Hf2Ir3Ni4 (C2/m)

This crystal was derived from Hf2Co3Ni4 (C2/m; itself a constructed crystal) by replacing Co by Ir.

How was it computed?
VASP relaxed the cell in PBEsol, with PBE PAW potentials (Ni, Hf_pv, Ir), a 450 eV cutoff, Gaussian smearing of 0.1 eV. A copy was also relaxed with the machine-learned potential PET-OMat-S.

Computing times, on virtual CPUs of a shared Intel Xeon server
Method | k-points | One run
PBEsol (VASP) | 9×9×6 | 2.8 min on 8 CPUs
r2SCAN (VASP) | 9×9×6 | 9.2 min on 8 CPUs
PET-OMat-S | n/a | under 1 s on 1 CPU
One run is the wall time to compute the 9-atom cell from scratch, at fixed geometry with those k-points, plus any analysis of its bands, orbitals and charges, which differs between methods.

A machine-learned potential finds that this structure, once disturbed, distorts and gains at least 30 meV per atom. The properties listed below are for a state with no moment on Ni. The density of states is a broadened average over interpolated bands, and can be 20% or more from the value at the Fermi level itself.

What does the calculation predict?
Formation energy (eV/atom): PBEsol gives −0.378, PET-OMat-S gives −0.400
Volume per atom (Å³): PBEsol gives 14.26, PET-OMat-S gives 14.68
Bulk modulus (GPa): PET-OMat-S gives 216
Density of states at E_F (states/eV per atom): PBEsol gives 0.92

It has no band gap in PBEsol, and the states at the Fermi level are mainly Ir d and Ni d.

What is known of its stability?
At 0 K, PET-OMat-S finds it unstable, with imaginary vibration at the zone centre (down to 74i cm⁻¹).

Where are the atoms?
The crystal is monoclinic (C2/m). Its primitive cell in fractional coordinates:
a, b, c = 5.005, 5.005, 6.19 Å; α, β, γ = 98.52°, 98.52°, 119.96°
Ir 0 0 0
Ir 0 0.5 0
Ir 0.5 0 0
Ni 0.9692 0.289 0.3546
Ni 0.0308 0.711 0.6454
Ni 0.711 0.0308 0.6454
Ni 0.289 0.9692 0.3546
Hf 0.3924 0.3924 0.7304
Hf 0.6076 0.6076 0.2696